Relaxed point defects in BiCaTiAlO6 (R3)

Each is one defect in a periodic cell, named by the atoms that it adds and removes. Nearby atoms may have rearranged, and its site needn't be the most stable one. Unless it was free, the lattice is the bulk crystal's, which may come from another functional.

One interstitial Li atom (Al8Bi8Ca8LiO48Ti8, charge +1), loosely relaxed in r2SCAN:
81
Lattice="-5.4006 -9.3541 0 -10.8012 0 0 -5.4006 -3.118 -8.9248" pbc="T T T"
Bi -13.722 -7.875 -8.82
Al -10.842 -6.272 -8.276
Al -18.891 -10.908 -8.22
Al -13.509 -10.942 -8.22
Al -16.237 -6.212 -8.225
O -15.06 -11.47 -7.297
O -9.644 -11.423 -7.283
O -18.574 -9.315 -7.283
O -9.61 -7.338 -7.33
O -12.384 -6.803 -7.281
O -6.981 -6.733 -7.308
O -10.548 -4.675 -7.297
O -15.855 -4.64 -7.283
O -12.283 -2.619 -7.27
O -6.875 -2.626 -7.263
O -13.263 -9.359 -7.22
O -15.06 -7.32 -7.222
Ca -10.834 -9.363 -6.955
Ca -8.144 -4.67 -7.005
Ca -16.231 -9.399 -6.908
Ca -13.475 -4.673 -6.942
Ti -8.111 -7.804 -5.948
Ti -10.8 -3.119 -5.938
Ti -5.4 -3.135 -5.942
Ti -13.484 -7.788 -5.844
O -16.467 -10.865 -4.959
O -9.363 -8.833 -4.994
O -8.43 -6.196 -5.005
O -6.632 -4.211 -5.007
O -9.27 -3.676 -5.013
O -11.07 -10.913 -4.897
O -14.737 -8.804 -4.887
O -17.408 -8.354 -4.946
O -11.988 -8.378 -4.939
O -13.763 -6.178 -4.949
O -12.033 -4.132 -4.921
O -14.684 -3.655 -4.938
Bi -18.85 -10.875 -4.561
Bi -13.471 -10.911 -4.524
Bi -16.213 -6.239 -4.524
Bi -10.8 -6.215 -4.537
Al -8.14 -4.695 -3.886
Al -10.791 -9.328 -3.77
Al -13.5 -4.674 -3.766
Al -16.181 -9.358 -3.747
O -9.662 -5.176 -2.87
O -7.741 -3.107 -2.892
O -9.516 -10.307 -2.817
O -12.331 -9.872 -2.815
O -6.908 -9.888 -2.815
O -15.896 -7.771 -2.784
O -10.49 -7.733 -2.833
O -6.928 -5.756 -2.84
O -12.294 -5.731 -2.794
O -4.261 -5.204 -2.841
O -13.245 -3.064 -2.819
O -9.564 -1.099 -2.809
Ca -5.112 -2.967 -2.689
Ca -13.489 -7.805 -2.477
Ca -8.115 -7.809 -2.474
Ca -10.817 -3.12 -2.483
Li -6.951 -4.265 -1.801
Ti -10.826 -6.241 -1.475
Ti -8.099 -1.558 -1.457
Ti -2.658 -1.53 -1.452
Ti -5.363 -6.291 -1.446
O -5.669 -4.65 -0.552
O -6.576 -2.179 -0.555
O -13.762 -9.327 -0.479
O -8.366 -9.318 -0.466
O -12.039 -7.282 -0.494
O -6.63 -7.269 -0.452
O -14.666 -6.808 -0.487
O -9.297 -6.819 -0.487
O -11.035 -4.635 -0.489
O -9.331 -2.594 -0.474
O -3.923 -2.577 -0.506
O -11.965 -2.109 -0.494
Bi -16.179 -9.351 -0.057
Bi -10.809 -9.377 -0.07
Bi -2.724 -4.657 -0.071

One interstitial Li atom (Al8Bi8Ca8LiO48Ti8, charge -1), loosely relaxed in r2SCAN:
81
Lattice="-5.4006 -9.3541 0 -10.8012 0 0 -5.4006 -3.118 -8.9248" pbc="T T T"
Al -13.505 -10.916 -8.254
Al -10.802 -6.238 -8.261
Al -18.925 -10.912 -8.207
Al -16.232 -6.233 -8.204
O -12.327 -6.842 -7.418
O -15.037 -11.463 -7.28
O -9.636 -11.45 -7.261
O -13.205 -9.35 -7.307
O -9.649 -7.39 -7.323
O -7.016 -6.695 -7.273
Ca -13.488 -4.713 -7.253
O -15.885 -4.62 -7.28
O -12.31 -2.663 -7.265
O -6.876 -2.6 -7.276
O -18.582 -9.319 -7.244
O -15.005 -7.253 -7.199
O -10.577 -4.679 -7.169
Ca -16.174 -9.352 -7.009
Ca -10.827 -9.436 -6.986
Ca -8.186 -4.61 -6.958
Ti -13.402 -7.818 -5.993
Ti -8.128 -7.795 -5.963
Ti -5.421 -3.191 -5.88
Ti -10.84 -3.053 -5.881
O -13.288 -5.805 -5.23
O -16.635 -10.766 -5.066
O -14.781 -9.128 -5.057
O -8.541 -6.13 -5.01
O -11.028 -10.875 -4.948
O -9.33 -8.825 -4.911
O -11.977 -8.36 -4.918
O -17.415 -8.188 -4.936
O -6.719 -4.135 -4.948
O -9.275 -3.548 -4.913
Bi -15.375 -6.577 -4.759
O -14.706 -3.628 -4.845
Li -6.807 -6.058 -4.716
Bi -13.505 -10.884 -4.613
O -11.868 -3.919 -4.611
Bi -8.196 -10.876 -4.543
Bi -10.918 -6.183 -4.546
Al -16.219 -9.412 -3.795
Al -10.824 -9.342 -3.743
Al -13.417 -4.585 -3.748
Al -8.194 -4.591 -3.706
O -14.895 -5.342 -2.853
O -12.375 -9.859 -2.804
O -6.972 -9.886 -2.85
O -15.821 -7.874 -2.784
O -10.519 -7.745 -2.794
O -6.971 -5.773 -2.809
O -12.289 -5.742 -2.754
O -9.692 -5.144 -2.78
O -9.615 -1.187 -2.849
O -4.214 -1.042 -2.767
O -13.297 -3.083 -2.68
O -7.735 -3.121 -2.71
Ca -5.343 -3.178 -2.601
Ca -8.148 -7.827 -2.515
Ca -10.884 -3.128 -2.446
Ca -13.465 -7.795 -2.333
Ti -5.451 -6.262 -1.651
Ti -10.799 -6.22 -1.456
Ti -8.104 -1.592 -1.525
Ti -2.7 -1.555 -1.44
O -5.664 -4.589 -0.67
O -13.805 -9.33 -0.486
O -8.363 -9.295 -0.488
O -6.638 -7.247 -0.515
O -14.701 -6.769 -0.452
O -9.291 -6.805 -0.498
O -11.954 -2.087 -0.497
O -6.584 -2.058 -0.458
O -12.03 -7.294 -0.436
O -11.104 -4.653 -0.421
O -9.301 -2.623 -0.439
O -3.926 -2.534 -0.378
Bi -8.022 -4.708 -0.173
Bi -16.203 -9.316 -0.06
Bi -2.786 -4.715 -0.092
Bi -10.823 -9.365 -0.05
